Relaxed structures from a DFT study of SiH3N(CH3)2 adsorbed on Ni/Si-terminated NiSi(111)

They can include metastable forms and reference structures, such as a clean host or a free molecule. Learned potentials proposed many of the starting structures, and made any amorphous part.

A slab (C2H9NNi42Si49), relaxed in rev-vdW-DF2 with the first 51 atoms held:
103
Lattice="12.2077 0 0 -3.6401 9.4845 0 0 0 25" pbc="T T F"
Si 10.925 0.632 6
Si 5.643 3.794 6
Si 0.36 6.955 6
Ni 10.224 2.833 6.214
Ni 4.942 5.995 6.214
Ni -0.341 9.156 6.214
Si 5.426 0.475 6.349
Si 0.144 3.637 6.349
Si 7.069 6.798 6.349
Si 1.746 1.488 6.425
Si 8.671 4.65 6.425
Si 3.389 7.811 6.425
Ni 3.874 2.291 6.56
Ni -1.409 5.453 6.56
Ni 5.516 8.614 6.56
Si 8.455 1.331 6.774
Si 3.172 4.492 6.774
Si -2.11 7.654 6.774
Ni 6.365 2.25 7.511
Ni 1.083 5.412 7.511
Ni 8.008 8.573 7.511
Ni -0.119 1.743 7.78
Ni 6.806 4.905 7.78
Ni 1.523 8.066 7.78
Si 9.998 2.662 8.517
Si 4.716 5.824 8.517
Si -0.567 8.985 8.517
Ni 2.372 1.702 8.731
Ni 9.297 4.863 8.731
Ni 4.015 8.025 8.731
Si 6.102 0.357 8.942
Si 4.499 2.505 8.866
Si 0.82 3.518 8.942
Si -0.783 5.667 8.866
Si 7.745 6.68 8.942
Si 6.142 8.828 8.866
Ni 8.229 1.16 9.077
Ni 2.947 4.321 9.077
Ni -2.336 7.483 9.077
Si 0.603 0.2 9.291
Si 7.528 3.361 9.291
Si 2.246 6.522 9.291
Ni 10.721 1.119 10.028
Ni 5.438 4.28 10.028
Ni 0.156 7.441 10.028
Ni 4.236 0.612 10.296
Ni -1.046 3.773 10.296
Ni 5.879 6.934 10.296
Si 2.147 1.531 11.033
Si 9.072 4.692 11.033
Si 3.789 7.854 11.033
Ni 1.446 3.714 11.218
Ni 8.372 6.882 11.224
Ni 6.701 0.569 11.27
Si 8.853 1.337 11.415
Si 3.576 4.51 11.411
Si -1.696 7.684 11.421
Si 5.16 2.386 11.457
Si -0.11 5.526 11.484
Si 6.812 8.688 11.499
Ni 0.385 0.008 11.582
Ni 7.304 3.171 11.579
Ni 2.021 6.33 11.58
Si -0.316 2.224 11.796
Si 6.612 5.394 11.788
Si 1.32 8.54 11.764
Ni 9.775 3.132 12.527
Ni 4.492 6.303 12.537
Ni -0.817 9.471 12.633
Ni -2.001 5.758 12.845
Ni 3.291 2.621 12.862
Ni 4.921 8.934 12.868
Si 1.261 3.446 13.604
Si 8.197 6.633 13.622
Si 6.531 0.246 13.658
Ni 5.748 2.509 13.677
Ni 0.448 5.674 13.713
Ni 7.342 8.85 13.731
Si 7.882 3.213 13.924
Si 2.585 6.363 13.941
Ni 1.131 8.166 13.945
Si 0.893 0.052 13.951
Si 9.489 1.248 14.03
Ni -0.518 1.871 13.992
Si 4.247 4.41 13.992
Ni 6.45 5.025 13.978
Si -1.073 7.52 13.983
Si 4.21 0.946 14.254
Si -1.092 4.07 14.251
Si 5.826 7.222 14.266
H 1.99 1.934 16.21
H 3.31 3.143 16.209
N 3.953 1.104 16.255
H -1.145 9.05 16.478
H 6.575 0.501 16.577
C 2.978 2.181 16.624
H 5.929 2.922 16.642
H 0.546 8.495 16.616
C -0.151 9.305 16.873
Si 5.589 1.527 16.998
H 2.911 2.255 17.721
H -0.21 9.425 17.966
H 5.297 1.402 18.46

A slab (C2H9NNi42Si49), relaxed in rev-vdW-DF2 with the first 51 atoms held:
103
Lattice="12.2077 0 0 -3.6401 9.4845 0 0 0 25" pbc="T T F"
Si 10.925 0.632 6
Si 5.643 3.794 6
Si 0.36 6.955 6
Ni 10.224 2.833 6.214
Ni 4.942 5.995 6.214
Ni -0.341 9.156 6.214
Si 5.426 0.475 6.349
Si 0.144 3.637 6.349
Si 7.069 6.798 6.349
Si 1.746 1.488 6.425
Si 8.671 4.65 6.425
Si 3.389 7.811 6.425
Ni 3.874 2.291 6.56
Ni -1.409 5.453 6.56
Ni 5.516 8.614 6.56
Si 8.455 1.331 6.774
Si 3.172 4.492 6.774
Si -2.11 7.654 6.774
Ni 6.365 2.25 7.511
Ni 1.083 5.412 7.511
Ni 8.008 8.573 7.511
Ni -0.119 1.743 7.78
Ni 6.806 4.905 7.78
Ni 1.523 8.066 7.78
Si 9.998 2.662 8.517
Si 4.716 5.824 8.517
Si -0.567 8.985 8.517
Ni 2.372 1.702 8.731
Ni 9.297 4.863 8.731
Ni 4.015 8.025 8.731
Si 6.102 0.357 8.942
Si 4.499 2.505 8.866
Si 0.82 3.518 8.942
Si -0.783 5.667 8.866
Si 7.745 6.68 8.942
Si 6.142 8.828 8.866
Ni 8.229 1.16 9.077
Ni 2.947 4.321 9.077
Ni -2.336 7.483 9.077
Si 0.603 0.2 9.291
Si 7.528 3.361 9.291
Si 2.246 6.522 9.291
Ni 10.721 1.119 10.028
Ni 5.438 4.28 10.028
Ni 0.156 7.441 10.028
Ni 4.236 0.612 10.296
Ni -1.046 3.773 10.296
Ni 5.879 6.934 10.296
Si 2.147 1.531 11.033
Si 9.072 4.692 11.033
Si 3.789 7.854 11.033
Ni 6.698 0.563 11.247
Ni 1.442 3.72 11.232
Ni 8.379 6.883 11.236
Si 8.849 1.336 11.41
Si 5.162 2.388 11.44
Si 3.579 4.501 11.405
Si -0.118 5.535 11.444
Si -1.698 7.706 11.398
Si 6.803 8.692 11.49
Ni 0.374 0.012 11.578
Ni 7.306 3.17 11.577
Ni 2.027 6.334 11.588
Si -0.321 2.225 11.79
Si 6.613 5.393 11.792
Si 1.314 8.538 11.847
Ni 9.78 3.132 12.519
Ni 4.491 6.289 12.514
Ni 2.841 0.005 12.604
Ni 3.289 2.632 12.842
Ni -1.989 5.765 12.849
Ni 4.91 8.938 12.853
Si 6.573 0.378 13.622
Si 1.25 3.393 13.616
Si 8.184 6.608 13.632
Ni 5.75 2.563 13.652
Ni 0.43 5.629 13.654
Ni 7.341 8.829 13.722
Si 0.903 0.019 13.928
Si 7.896 3.232 13.931
Si 2.581 6.17 13.932
Si -1.062 7.544 13.943
Si 9.483 1.25 14.03
Ni -0.52 1.842 13.98
Si 4.255 4.393 14.032
Ni 6.445 5.029 13.984
Si 4.209 1.011 14.234
Si -1.107 4.045 14.25
Si 5.797 7.222 14.23
Ni 1.128 8.19 14.176
H 2.557 7.539 14.819
N 3.979 1.055 16.171
H 1.863 1.304 16.182
Si 0.38 8.641 16.262
H 6.083 1.134 16.526
H 2.803 2.802 16.453
H 5.247 2.709 16.616
C 2.751 1.723 16.672
H -0.976 8.364 16.843
C 5.166 1.639 16.859
H 1.351 8.379 17.378
H 2.672 1.571 17.76
H 5.05 1.501 17.945

A slab (C2H9NNi42Si49), relaxed in rev-vdW-DF2 with the first 51 atoms held:
103
Lattice="12.2077 0 0 -3.6401 9.4845 0 0 0 25" pbc="T T F"
Si 10.925 0.632 6
Si 5.643 3.794 6
Si 0.36 6.955 6
Ni 10.224 2.833 6.214
Ni 4.942 5.995 6.214
Ni -0.341 9.156 6.214
Si 5.426 0.475 6.349
Si 0.144 3.637 6.349
Si 7.069 6.798 6.349
Si 1.746 1.488 6.425
Si 8.671 4.65 6.425
Si 3.389 7.811 6.425
Ni 3.874 2.291 6.56
Ni -1.409 5.453 6.56
Ni 5.516 8.614 6.56
Si 8.455 1.331 6.774
Si 3.172 4.492 6.774
Si -2.11 7.654 6.774
Ni 6.365 2.25 7.511
Ni 1.083 5.412 7.511
Ni 8.008 8.573 7.511
Ni -0.119 1.743 7.78
Ni 6.806 4.905 7.78
Ni 1.523 8.066 7.78
Si 9.998 2.662 8.517
Si 4.716 5.824 8.517
Si -0.567 8.985 8.517
Ni 2.372 1.702 8.731
Ni 9.297 4.863 8.731
Ni 4.015 8.025 8.731
Si 6.102 0.357 8.942
Si 4.499 2.505 8.866
Si 0.82 3.518 8.942
Si -0.783 5.667 8.866
Si 7.745 6.68 8.942
Si 6.142 8.828 8.866
Ni 8.229 1.16 9.077
Ni 2.947 4.321 9.077
Ni -2.336 7.483 9.077
Si 0.603 0.2 9.291
Si 7.528 3.361 9.291
Si 2.246 6.522 9.291
Ni 10.721 1.119 10.028
Ni 5.438 4.28 10.028
Ni 0.156 7.441 10.028
Ni 4.236 0.612 10.296
Ni -1.046 3.773 10.296
Ni 5.879 6.934 10.296
Si 2.147 1.531 11.033
Si 9.072 4.692 11.033
Si 3.789 7.854 11.033
Ni 6.727 0.552 11.218
Ni 1.448 3.721 11.227
Ni 8.343 6.891 11.274
Si 8.858 1.346 11.413
Si 3.587 4.525 11.421
Si -1.712 7.66 11.415
Si 5.17 2.365 11.482
Si -0.114 5.526 11.496
Si 6.802 8.709 11.45
Ni 0.381 0.009 11.575
Ni 7.303 3.165 11.575
Ni 2.024 6.332 11.579
Si -0.313 2.231 11.79
Si 6.601 5.377 11.776
Si 1.325 8.547 11.795
Ni 9.774 3.139 12.536
Ni -0.791 9.457 12.531
Ni 4.468 6.315 12.629
Ni 3.283 2.601 12.849
Ni -2.003 5.771 12.865
Ni 4.932 8.945 12.864
Si 6.542 0.285 13.602
Si 1.271 3.469 13.625
Ni 5.731 2.513 13.708
Ni 0.415 5.686 13.729
Si 8.176 6.569 13.663
Ni 7.393 8.836 13.654
Si 0.954 0.052 13.924
Si 7.867 3.203 13.93
Si 2.534 6.372 13.941
Si 9.525 1.248 14.002
Ni -0.48 1.862 13.983
Si 4.212 4.369 13.983
Ni 6.411 5.01 13.971
Si -1.076 7.569 14.025
Ni 1.124 8.194 13.99
Si 4.191 0.911 14.253
Si -1.1 4.059 14.263
Si 5.857 7.27 14.251
H 3.55 8.015 16.189
H 4.711 9.375 16.184
N 5.61 7.446 16.261
H 7.104 8.965 16.388
H 7.717 7.304 16.615
C 4.495 8.384 16.61
H 3.974 5.329 16.68
H 6.446 4.935 16.818
C 6.886 7.987 16.841
Si 5.303 5.836 17.096
H 4.413 8.47 17.706
H 6.772 8.094 17.932
H 5.279 6.24 18.537

A slab (C2H9NNi42Si49), relaxed in rev-vdW-DF2 with the first 51 atoms held:
103
Lattice="12.2077 0 0 -3.6401 9.4845 0 0 0 25" pbc="T T F"
Si 10.925 0.632 6
Si 5.643 3.794 6
Si 0.36 6.955 6
Ni 10.224 2.833 6.214
Ni 4.942 5.995 6.214
Ni -0.341 9.156 6.214
Si 5.426 0.475 6.349
Si 0.144 3.637 6.349
Si 7.069 6.798 6.349
Si 1.746 1.488 6.425
Si 8.671 4.65 6.425
Si 3.389 7.811 6.425
Ni 3.874 2.291 6.56
Ni -1.409 5.453 6.56
Ni 5.516 8.614 6.56
Si 8.455 1.331 6.774
Si 3.172 4.492 6.774
Si -2.11 7.654 6.774
Ni 6.365 2.25 7.511
Ni 1.083 5.412 7.511
Ni 8.008 8.573 7.511
Ni -0.119 1.743 7.78
Ni 6.806 4.905 7.78
Ni 1.523 8.066 7.78
Si 9.998 2.662 8.517
Si 4.716 5.824 8.517
Si -0.567 8.985 8.517
Ni 2.372 1.702 8.731
Ni 9.297 4.863 8.731
Ni 4.015 8.025 8.731
Si 6.102 0.357 8.942
Si 4.499 2.505 8.866
Si 0.82 3.518 8.942
Si -0.783 5.667 8.866
Si 7.745 6.68 8.942
Si 6.142 8.828 8.866
Ni 8.229 1.16 9.077
Ni 2.947 4.321 9.077
Ni -2.336 7.483 9.077
Si 0.603 0.2 9.291
Si 7.528 3.361 9.291
Si 2.246 6.522 9.291
Ni 10.721 1.119 10.028
Ni 5.438 4.28 10.028
Ni 0.156 7.441 10.028
Ni 4.236 0.612 10.296
Ni -1.046 3.773 10.296
Ni 5.879 6.934 10.296
Si 2.147 1.531 11.033
Si 9.072 4.692 11.033
Si 3.789 7.854 11.033
Ni 6.732 0.56 11.226
Ni 8.366 6.874 11.233
Ni 1.418 3.728 11.271
Si 8.874 1.359 11.432
Si 3.572 4.498 11.415
Si -1.711 7.668 11.407
Si 5.166 2.362 11.497
Si -0.123 5.547 11.454
Si 6.81 8.689 11.48
Ni 0.378 0.003 11.572
Ni 7.305 3.163 11.566
Ni 2.024 6.331 11.577
Si -0.327 2.214 11.775
Si 6.607 5.383 11.798
Si 1.335 8.554 11.787
Ni 4.49 6.293 12.533
Ni -0.785 9.463 12.523
Ni 9.755 3.149 12.632
Ni 3.278 2.607 12.868
Ni -1.991 5.781 12.879
Ni 4.927 8.928 12.851
Si 6.552 0.305 13.625
Si 8.19 6.591 13.636
Ni 5.691 2.521 13.731
Si 1.255 3.416 13.653
Ni 0.473 5.669 13.659
Ni 7.382 8.83 13.701
Si 0.95 0.042 13.92
Si 7.806 3.203 13.902
Si 2.596 6.368 13.934
Si 9.496 1.203 14.018
Ni -0.51 1.847 13.97
Si 4.205 4.405 14.03
Ni 6.404 5.03 13.995
Si -1.032 7.579 13.969
Ni 1.168 8.182 13.979
Si 5.837 7.235 14.241
Si 4.178 0.892 14.27
Si -1.061 4.109 14.256
N -1.268 4.228 16.266
H 8.823 4.442 16.323
H 9.406 2.748 16.399
H -0.054 5.976 16.445
H -1.811 6.283 16.35
H 1.346 3.558 16.554
H -0.347 1.718 16.723
C 9.594 3.776 16.739
C -1.04 5.618 16.77
Si 0.005 3.127 17.021
H 9.554 3.816 17.84
H -1.109 5.627 17.869
H -0.168 3.428 18.478

A slab (C2H9NNi42Si49), relaxed in rev-vdW-DF2 with the first 51 atoms held:
103
Lattice="12.2077 0 0 -3.6401 9.4845 0 0 0 25" pbc="T T F"
Si 10.925 0.632 6
Si 5.643 3.794 6
Si 0.36 6.955 6
Ni 10.224 2.833 6.214
Ni 4.942 5.995 6.214
Ni -0.341 9.156 6.214
Si 5.426 0.475 6.349
Si 0.144 3.637 6.349
Si 7.069 6.798 6.349
Si 1.746 1.488 6.425
Si 8.671 4.65 6.425
Si 3.389 7.811 6.425
Ni 3.874 2.291 6.56
Ni -1.409 5.453 6.56
Ni 5.516 8.614 6.56
Si 8.455 1.331 6.774
Si 3.172 4.492 6.774
Si -2.11 7.654 6.774
Ni 6.365 2.25 7.511
Ni 1.083 5.412 7.511
Ni 8.008 8.573 7.511
Ni -0.119 1.743 7.78
Ni 6.806 4.905 7.78
Ni 1.523 8.066 7.78
Si 9.998 2.662 8.517
Si 4.716 5.824 8.517
Si -0.567 8.985 8.517
Ni 2.372 1.702 8.731
Ni 9.297 4.863 8.731
Ni 4.015 8.025 8.731
Si 6.102 0.357 8.942
Si 4.499 2.505 8.866
Si 0.82 3.518 8.942
Si -0.783 5.667 8.866
Si 7.745 6.68 8.942
Si 6.142 8.828 8.866
Ni 8.229 1.16 9.077
Ni 2.947 4.321 9.077
Ni -2.336 7.483 9.077
Si 0.603 0.2 9.291
Si 7.528 3.361 9.291
Si 2.246 6.522 9.291
Ni 10.721 1.119 10.028
Ni 5.438 4.28 10.028
Ni 0.156 7.441 10.028
Ni 4.236 0.612 10.296
Ni -1.046 3.773 10.296
Ni 5.879 6.934 10.296
Si 2.147 1.531 11.033
Si 9.072 4.692 11.033
Si 3.789 7.854 11.033
Ni 6.73 0.558 11.222
Ni 1.427 3.712 11.223
Ni 8.359 6.874 11.205
Si 8.861 1.351 11.38
Si 3.567 4.491 11.402
Si -1.719 7.678 11.385
Si 5.16 2.359 11.502
Si -0.116 5.54 11.472
Ni 0.357 -0.001 11.596
Ni 7.296 3.16 11.556
Ni 2.023 6.33 11.578
Si 6.806 8.672 11.567
Si -0.331 2.224 11.838
Si 6.603 5.386 11.787
Si 1.344 8.546 11.79
Ni 4.474 6.291 12.489
Ni -0.758 9.459 12.479
Ni 9.73 3.128 12.647
Ni -2.02 5.825 12.821
Ni 3.266 2.622 12.859
Ni 4.927 8.968 12.907
Si 6.524 0.355 13.605
Si 1.28 3.526 13.6
Si 8.147 6.601 13.593
Ni 5.657 2.561 13.745
Ni 0.452 5.751 13.695
Si 1.036 0.12 13.858
Si 7.759 3.326 13.871
Ni 7.351 8.878 13.931
Si 4.164 4.442 14.045
Ni 6.363 5.084 13.991
Si 2.6 6.411 13.956
Si -1.056 7.608 14.027
Ni 1.159 8.222 13.991
Si 9.284 1.289 14.089
Ni -0.515 1.944 14.126
Si -1.092 4.222 14.169
Si 5.685 7.214 14.246
Si 4.14 0.917 14.292
H 7.251 8.542 15.499
H -0.455 2.209 15.697
Si 11.135 0.655 15.887
N 9.372 1.166 16.142
H 4.933 8.676 16.256
H 9.813 3.243 16.379
H 7.414 0.504 16.619
C 8.456 0.169 16.745
C 9.187 2.464 16.839
H 8.132 2.77 16.767
H 11.798 0.398 17.203
H 8.677 0.065 17.82
H 9.463 2.358 17.901
